Relaxed structures from a DFT study of gaseous NEt2; name: diethylaminyl radical

They can include metastable forms and fragments. An ion may have rearranged or come apart. Learned potentials proposed many of the starting structures.

The neutral form of the molecule with SMILES CC[N]CC (4 C, 10 H and 1 N atoms, doublet), relaxed in ωB97X-D3(BJ):
15
pbc="F F F"
C -2.028 0.958 1.093
C -1.239 0.281 -0.02
N 0.148 0.109 0.33
C 0.91 -0.521 -0.717
C 2.37 -0.707 -0.325
H -3.085 1.081 0.81
H -1.609 1.951 1.313
H -1.981 0.36 2.016
H -1.31 0.868 -0.961
H -1.68 -0.709 -0.265
H 0.447 -1.498 -0.972
H 0.83 0.086 -1.643
H 2.45 -1.335 0.576
H 2.836 0.264 -0.1
H 2.94 -1.188 -1.136

The cation of the molecule with SMILES CC[N]CC (4 C, 10 H and 1 N atoms, charge +1, singlet), relaxed in ωB97X-D3(BJ):
15
pbc="F F F"
C -1.774 1.546 0.881
C -1.181 0.415 0.136
N 0.049 0.35 -0.207
C 0.7 -0.759 -0.941
C 1.842 -1.348 -0.128
H -2.601 1.968 0.286
H -1.044 2.334 1.116
H -2.225 1.162 1.811
H 0.659 1.123 0.057
H -1.813 -0.435 -0.153
H -0.082 -1.499 -1.162
H 1.054 -0.338 -1.895
H 1.482 -1.78 0.817
H 2.612 -0.593 0.094
H 2.321 -2.148 -0.711

The anion of the molecule with SMILES CC[N]CC (4 C, 10 H and 1 N atoms, charge -1, singlet), relaxed in ωB97X-D3(BJ):
15
pbc="F F F"
C -2.017 0.95 1.087
C -1.193 0.279 -0.016
N 0.161 0.119 0.359
C 0.88 -0.507 -0.686
C 2.356 -0.702 -0.326
H -3.078 1.079 0.799
H -1.591 1.94 1.322
H -1.972 0.344 2.009
H -1.333 0.893 -0.963
H -1.712 -0.699 -0.276
H 0.466 -1.525 -0.977
H 0.846 0.066 -1.668
H 2.441 -1.319 0.585
H 2.821 0.274 -0.107
H 2.925 -1.192 -1.14

The neutral form of the molecule with SMILES C=NCC (3 C, 7 H and 1 N atoms, singlet), relaxed in ωB97X-D3(BJ):
11
pbc="F F F"
C -1.71 0.864 -0.232
N -0.678 0.399 -0.785
C 0.061 -0.635 -0.075
C 1.491 -0.177 0.183
H -2.074 0.519 0.746
H -2.282 1.644 -0.734
H -0.432 -0.911 0.87
H 0.073 -1.522 -0.717
H 2.069 -0.972 0.661
H 1.979 0.094 -0.755
H 1.502 0.698 0.838

The cation of the molecule with SMILES C=NCC (3 C, 7 H and 1 N atoms, charge +1, doublet), relaxed in ωB97X-D3(BJ):
11
pbc="F F F"
C -1.808 0.947 -0.212
N -0.832 0.219 -0.401
C 0.142 -0.758 -0.036
C 1.524 -0.151 0.167
H -2.344 0.922 0.747
H -2.15 1.623 -1.004
H -0.258 -1.214 0.888
H 0.119 -1.531 -0.81
H 2.201 -0.951 0.47
H 1.898 0.285 -0.76
H 1.51 0.609 0.949

The neutral form of the molecule with SMILES CC=NCC (4 C, 9 H and 1 N atoms, singlet), relaxed in ωB97X-D3(BJ):
14
pbc="F F F"
C 2.321 0.73 0.593
C 1.043 -0.053 0.523
N -0.072 0.489 0.282
C -1.252 -0.363 0.227
C -1.914 -0.268 -1.144
H 2.126 1.795 0.404
H 2.788 0.615 1.585
H 3.043 0.353 -0.15
H 1.121 -1.147 0.698
H -1.955 -0.005 0.999
H -1.009 -1.419 0.466
H -2.842 -0.861 -1.172
H -1.24 -0.645 -1.929
H -2.159 0.778 -1.381

The cation of the molecule with SMILES CC=NCC (4 C, 9 H and 1 N atoms, charge +1, doublet), relaxed in ωB97X-D3(BJ):
14
pbc="F F F"
C 2.38 -0.189 -0.814
C 1.03 0.251 -0.336
N 0.093 -0.513 -0.055
C -1.243 -0.747 0.387
C -1.933 0.6 0.681
H 2.566 0.278 -1.795
H 2.45 -1.281 -0.89
H 3.136 0.198 -0.113
H 0.83 1.337 -0.217
H -1.186 -1.376 1.288
H -1.761 -1.299 -0.412
H -1.993 1.223 -0.224
H -1.415 1.146 1.483
H -2.955 0.372 1.016
